Relaxed point defects in GaAl3P4 (P3m1)

Each is one defect in a periodic cell, named by the atoms that it adds and removes. Nearby atoms may have rearranged, and its site needn't be the most stable one. Unless it was free, the lattice is the bulk crystal's, which may come from another functional.

Si in place of one P atom (Al21Ga7P27Si, charge +1, atomic moments summing to 0.9 μB), relaxed in r2SCAN:
56
Lattice="-7.7239 -6.6891 0 -9.6549 3.3446 0 0 0 -12.6975" pbc="T T T"
Si -7.701 -4.502 -10.369
P -11.575 -4.47 -10.34
P -13.518 -1.125 -10.337
P -9.682 -1.119 -10.348
P -5.765 -1.129 -10.342
P -1.925 -1.136 -10.341
P -7.706 2.202 -10.337
Al -9.718 -5.64 -9.463
Al -15.389 -2.3 -9.453
Al -3.857 -2.256 -9.516
Al -11.594 -2.249 -9.521
Al -7.733 -2.138 -9.517
Al -9.648 1.106 -9.527
Al -5.782 1.097 -9.522
P -11.595 -2.244 -7.153
P -7.726 -2.242 -7.156
P -9.657 1.105 -7.156
P -5.796 1.101 -7.154
P -9.67 -5.591 -7.114
P -15.433 -2.256 -7.105
P -3.86 -2.245 -7.149
Al -7.723 -4.479 -6.351
Al -9.67 -1.128 -6.363
Al -5.782 -1.129 -6.358
Al -11.6 -4.467 -6.339
Al -13.511 -1.124 -6.333
Al -1.932 -1.139 -6.338
Al -7.727 2.2 -6.333
P -11.586 -4.455 -3.97
P -7.718 -4.45 -3.979
P -13.507 -1.11 -3.962
P -9.657 -1.11 -3.992
P -5.778 -1.11 -3.986
P -1.922 -1.115 -3.967
P -7.719 2.229 -3.961
Al -9.65 -5.564 -3.201
Al -15.445 -2.219 -3.192
Al -11.578 -2.224 -3.184
Al -7.718 -2.206 -3.219
Al -3.854 -2.222 -3.182
Al -9.649 1.117 -3.183
Al -5.787 1.12 -3.185
P -7.726 -2.174 -0.852
P -9.66 -5.556 -0.818
P -15.45 -2.211 -0.805
P -11.589 -2.214 -0.805
P -3.861 -2.211 -0.804
P -9.655 1.135 -0.806
P -5.79 1.131 -0.807
Ga -7.739 -4.386 -0.051
Ga -11.586 -4.451 -0.012
Ga -13.522 -1.105 -0.007
Ga -9.663 -1.101 -0.02
Ga -5.792 -1.105 -0.016
Ga -1.929 -1.098 -0.012
Ga -7.725 2.24 -0.008

Si in place of one P atom (Al21Ga7P27Si, charge +3), relaxed in r2SCAN:
56
Lattice="-7.7239 -6.6891 0 -9.6549 3.3446 0 0 0 -12.6975" pbc="T T T"
Ga -9.717 -0.975 -12.626
Ga -5.743 -0.944 -12.625
Ga -7.71 -4.161 -12.514
P -11.562 -4.409 -10.38
P -13.516 -1.078 -10.376
P -1.91 -1.078 -10.381
P -7.708 2.255 -10.377
P -9.678 -1.065 -10.301
P -5.756 -1.065 -10.3
P -7.715 -4.425 -10.205
Al -9.697 -5.573 -9.566
Al -15.39 -2.234 -9.568
Al -11.59 -2.193 -9.552
Al -3.839 -2.2 -9.568
Al -7.717 -2.127 -9.552
Al -9.643 1.162 -9.561
Al -5.763 1.16 -9.568
P -9.709 -5.637 -7.173
P -15.406 -2.3 -7.174
P -11.6 -2.254 -7.176
P -3.864 -2.262 -7.196
P -7.721 -2.195 -7.168
P -9.654 1.072 -7.19
P -5.782 1.08 -7.192
Al -7.728 -4.487 -7.038
Al -11.615 -4.475 -6.397
Al -9.681 -1.16 -6.369
Al -1.925 -1.197 -6.42
Al -13.51 -1.131 -6.396
Al -5.765 -1.15 -6.37
Al -7.723 2.141 -6.418
P -1.931 -1.339 -4.05
P -11.543 -4.54 -4.016
P -9.635 -1.264 -3.985
P -5.814 -1.257 -3.982
P -13.558 -1.214 -4.015
P -7.684 1.999 -4.05
Al -9.843 -5.906 -3.23
Al -15.268 -2.574 -3.227
Al -11.585 -2.296 -3.193
Al -3.905 -2.34 -3.181
Al -9.635 0.967 -3.202
Al -5.735 0.973 -3.203
Al -7.724 -2.234 -2.952
Si -7.704 -4.724 -2.539
P -9.546 -5.42 -0.893
P -15.529 -2.073 -0.865
P -9.636 1.191 -0.853
P -11.597 -2.094 -0.837
P -3.862 -2.075 -0.831
P -5.75 1.234 -0.847
P -7.726 -1.96 -0.631
Ga -11.601 -4.288 -0.036
Ga -1.869 -1.053 -0.046
Ga -13.491 -0.943 -0.031
Ga -7.737 2.282 -0.041

Si in place of one P atom (Al21Ga7P27Si, charge +2, atomic moments summing to 0.4 μB), loosely relaxed in r2SCAN:
56
Lattice="-7.7239 -6.6891 0 -9.6549 3.3446 0 0 0 -12.6975" pbc="T T T"
Ga -11.574 -4.466 -12.681
Ga -9.653 -1.147 -12.685
Ga -5.744 -1.136 -12.69
P -13.311 -1.132 -10.39
P -7.614 2.012 -10.399
P -11.43 -4.527 -10.314
P -9.533 -1.23 -10.317
P -5.708 -1.198 -10.326
P -1.841 -1.157 -10.334
Al -15.124 -2.456 -9.934
Al -9.608 1.023 -9.555
P -7.376 -4.653 -9.483
Al -11.465 -2.302 -9.523
Al -3.781 -2.256 -9.541
Al -5.646 1.026 -9.546
Al -9.561 -5.676 -9.383
Al -7.594 -2.241 -9.384
Si -15.813 -2.043 -7.459
P -11.681 -2.181 -7.165
P -3.95 -2.156 -7.178
P -9.783 1.178 -7.198
P -5.851 1.166 -7.19
P -7.837 -2.076 -7.052
P -9.787 -5.535 -7.043
Al -7.815 2.25 -6.471
Al -13.59 -1.015 -6.408
Al -11.703 -4.395 -6.314
Al -2.011 -1.069 -6.305
Al -9.774 -1.011 -6.315
Al -5.864 -1.031 -6.312
Al -7.937 -4.276 -6.219
P -7.752 2.253 -4.06
P -11.619 -4.427 -3.963
P -13.56 -1.099 -4.026
P -9.699 -1.084 -3.963
P -5.811 -1.085 -3.959
P -1.959 -1.11 -3.957
P -7.763 -4.43 -3.879
Al -9.714 -5.572 -3.185
Al -15.454 -2.235 -3.214
Al -11.619 -2.205 -3.195
Al -7.751 -2.17 -3.185
Al -3.89 -2.218 -3.196
Al -9.672 1.141 -3.201
Al -5.814 1.148 -3.204
P -9.675 -5.619 -0.797
P -15.372 -2.289 -0.804
P -11.554 -2.253 -0.82
P -7.695 -2.187 -0.795
P -3.841 -2.235 -0.823
P -9.641 1.086 -0.821
P -5.746 1.091 -0.825
Ga -7.695 -4.483 -0.51
Ga -13.447 -1.108 -0.051
Ga -7.695 2.124 -0.054
Ga -1.9 -1.162 -0.001

Si in place of one P atom (Al42Ga14P55Si, charge -1), relaxed in r2SCAN:
112
Lattice="0 -13.3783 0 -13.5169 3.3446 0 -5.793 -3.3446 -12.6975" pbc="T T T"
Ga -9.639 -14.505 -12.695
Ga -5.793 -14.493 -12.663
Ga -15.462 -11.16 -12.691
Ga -11.581 -11.157 -12.695
Ga -7.711 -11.157 -12.692
Ga -17.401 -7.812 -12.692
Ga -7.728 -4.442 -12.695
Ga -17.382 -1.097 -12.691
P -9.679 -14.508 -10.322
Si -5.79 -14.491 -10.312
P -15.419 -11.155 -10.32
P -11.562 -11.16 -10.323
P -7.723 -11.119 -10.321
P -17.372 -7.772 -10.321
P -13.517 -7.813 -10.324
P -9.669 -7.802 -10.328
P -5.793 -7.794 -10.322
P -15.431 -4.459 -10.323
P -11.59 -4.457 -10.327
P -7.747 -4.479 -10.324
P -17.362 -1.134 -10.32
P -13.528 -1.109 -10.329
Al -17.364 -12.272 -9.525
Al -13.499 -12.258 -9.541
Al -9.628 -12.278 -9.543
Al -5.789 -12.247 -9.525
Al -15.461 -8.924 -9.543
Al -11.586 -8.932 -9.54
Al -7.732 -8.906 -9.541
Al -17.369 -5.561 -9.541
Al -13.512 -5.585 -9.538
Al -9.662 -5.58 -9.54
Al -5.797 -5.558 -9.542
Al -15.446 -2.235 -9.539
Al -11.603 -2.223 -9.542
Al -7.733 -2.239 -9.524
P -13.512 -12.266 -7.158
P -9.649 -12.27 -7.156
P -15.453 -8.921 -7.157
P -11.588 -8.924 -7.159
P -7.727 -8.916 -7.156
P -3.861 -8.915 -7.158
P -13.521 -5.58 -7.157
P -9.66 -5.578 -7.157
P -5.796 -5.57 -7.155
P -15.448 -2.233 -7.155
P -11.592 -2.231 -7.158
P -5.795 -12.243 -7.133
P -7.741 -2.242 -7.13
P -3.845 -2.243 -7.132
Al -15.446 -11.154 -6.353
Al -11.581 -11.156 -6.362
Al -3.868 -11.145 -6.352
Al -13.522 -7.811 -6.356
Al -9.658 -7.804 -6.359
Al -5.795 -7.799 -6.36
Al -15.451 -4.459 -6.356
Al -11.589 -4.46 -6.362
Al -13.52 -1.116 -6.356
Al -5.793 -1.114 -6.384
Al -7.724 -11.146 -6.348
Al -7.731 -4.46 -6.348
Al -3.862 -4.46 -6.347
Al -9.657 -1.121 -6.349
P -11.584 -11.154 -3.985
P -7.727 -11.146 -3.97
P -3.863 -11.145 -3.977
P -13.513 -7.804 -3.981
P -9.648 -7.799 -3.983
P -5.789 -7.805 -3.979
P -1.933 -7.799 -3.98
P -11.58 -4.453 -3.986
P -7.723 -4.463 -3.969
P -3.865 -4.462 -3.968
P -13.519 -1.113 -3.977
P -9.656 -1.115 -3.97
P -5.792 -1.114 -3.991
P -1.928 -1.118 -3.978
Al -5.792 -12.267 -3.184
Al -1.934 -12.266 -3.187
Al -11.576 -8.923 -3.19
Al -7.721 -8.917 -3.177
Al -3.858 -8.92 -3.177
Al -13.514 -5.565 -3.19
Al -9.657 -5.574 -3.176
Al -5.793 -5.578 -3.175
Al -1.932 -5.572 -3.175
Al -11.587 -2.227 -3.177
Al -7.718 -2.228 -3.182
Al -3.865 -2.226 -3.184
Al -13.515 1.118 -3.178
Al -9.656 1.115 -3.177
P -1.925 -12.264 -0.831
P -11.586 -8.919 -0.832
P -7.724 -8.916 -0.801
P -3.855 -8.924 -0.801
P -13.518 -5.577 -0.833
P -9.666 -5.58 -0.8
P -5.795 -5.58 -0.798
P -1.929 -5.577 -0.799
P -11.588 -2.232 -0.801
P -7.727 -2.234 -0.801
P -3.861 -2.228 -0.804
P -13.516 1.123 -0.802
P -9.661 1.115 -0.803
P -5.792 1.117 -0.804
Ga -7.729 -11.149 -0.005
Ga -7.735 -4.467 -0.002
Ga -3.864 -4.457 -0.004
Ga -0.001 -4.451 0
Ga -9.659 -1.114 0
Ga -5.796 -1.113 -0.005

Si in place of one P atom (Al42Ga14P55Si, atomic moments summing to 0.5 μB), relaxed in r2SCAN:
112
Lattice="0 -13.3783 0 -13.5169 3.3446 0 -5.793 -3.3446 -12.6975" pbc="T T T"
Ga -11.585 -11.149 -12.696
Si -5.757 -14.471 -10.351
P -9.648 -14.495 -10.329
P -15.466 -11.165 -10.328
P -11.592 -11.152 -10.324
P -7.765 -11.102 -10.331
P -17.403 -7.811 -10.326
P -13.535 -7.822 -10.324
P -9.671 -7.787 -10.328
P -5.8 -7.807 -10.323
P -15.438 -4.488 -10.326
P -11.585 -4.456 -10.328
P -7.71 -4.46 -10.329
P -17.351 -1.171 -10.329
P -13.516 -1.117 -10.331
Al -17.372 -12.347 -9.5
Al -13.528 -12.268 -9.536
Al -9.658 -12.263 -9.531
Al -5.862 -12.215 -9.503
Al -15.479 -8.936 -9.533
Al -11.597 -8.922 -9.536
Al -7.744 -8.896 -9.532
Al -17.387 -5.583 -9.537
Al -13.511 -5.593 -9.534
Al -9.658 -5.566 -9.533
Al -5.783 -5.585 -9.529
Al -15.432 -2.267 -9.532
Al -7.758 -2.258 -9.468
Al -11.591 -2.229 -9.532
P -13.516 -12.266 -7.159
P -9.652 -12.266 -7.153
P -15.456 -8.924 -7.154
P -11.587 -8.92 -7.159
P -7.725 -8.916 -7.154
P -3.862 -8.92 -7.159
P -13.514 -5.578 -7.158
P -9.653 -5.574 -7.158
P -5.789 -5.579 -7.15
P -15.444 -2.238 -7.155
P -11.586 -2.229 -7.157
P -5.803 -12.243 -7.128
P -3.85 -2.25 -7.125
P -7.73 -2.239 -7.111
Al -15.443 -11.153 -6.351
Al -11.585 -11.151 -6.363
Al -13.522 -7.808 -6.359
Al -9.656 -7.803 -6.359
Al -5.793 -7.807 -6.352
Al -15.448 -4.464 -6.359
Al -11.583 -4.458 -6.361
Al -13.519 -1.115 -6.356
Al -5.781 -1.106 -6.361
Al -7.731 -11.14 -6.34
Al -3.864 -11.143 -6.349
Al -7.72 -4.474 -6.34
Al -3.857 -4.471 -6.34
Al -9.663 -1.111 -6.343
P -11.584 -11.156 -3.989
P -7.728 -11.146 -3.966
P -3.862 -11.145 -3.974
P -13.512 -7.803 -3.984
P -9.65 -7.799 -3.985
P -5.792 -7.807 -3.974
P -1.936 -7.8 -3.985
P -11.58 -4.453 -3.987
P -7.722 -4.466 -3.966
P -3.864 -4.463 -3.966
P -13.517 -1.116 -3.978
P -9.653 -1.116 -3.969
P -5.79 -1.114 -3.98
P -1.927 -1.118 -3.976
Al -5.791 -12.263 -3.182
Al -1.93 -12.264 -3.192
Al -11.576 -8.926 -3.203
Al -7.726 -8.917 -3.178
Al -3.859 -8.919 -3.179
Al -13.517 -5.564 -3.204
Al -9.659 -5.575 -3.178
Al -5.791 -5.581 -3.173
Al -1.929 -5.575 -3.181
Al -11.586 -2.229 -3.179
Al -7.718 -2.231 -3.181
Al -3.86 -2.229 -3.182
Al -13.513 1.114 -3.184
Al -9.656 1.114 -3.178
P -1.92 -12.262 -0.824
P -11.578 -8.931 -0.842
P -7.725 -8.914 -0.8
P -3.859 -8.919 -0.8
P -13.522 -5.567 -0.843
P -9.664 -5.579 -0.8
P -5.792 -5.575 -0.795
P -1.927 -5.574 -0.804
P -11.585 -2.234 -0.801
P -7.72 -2.234 -0.802
P -3.854 -2.225 -0.801
P -13.51 1.114 -0.805
P -9.652 1.107 -0.802
P -5.786 1.118 -0.802
Ga -3.842 -11.151 -0.007
Ga -7.723 -11.145 -0.007
Ga -13.493 -7.792 -0.009
Ga -9.67 -7.812 -0.004
Ga -1.922 -7.804 -0.004
Ga -11.605 -4.467 -0.002
Ga -7.733 -4.465 -0.001
Ga -3.858 -4.456 -0.003
Ga -13.515 -1.114 0.001
Ga -9.653 -1.121 0
Ga -5.79 -1.112 -0.004
Ga -1.92 -1.101 -0.008
Ga -11.58 2.236 -0.005
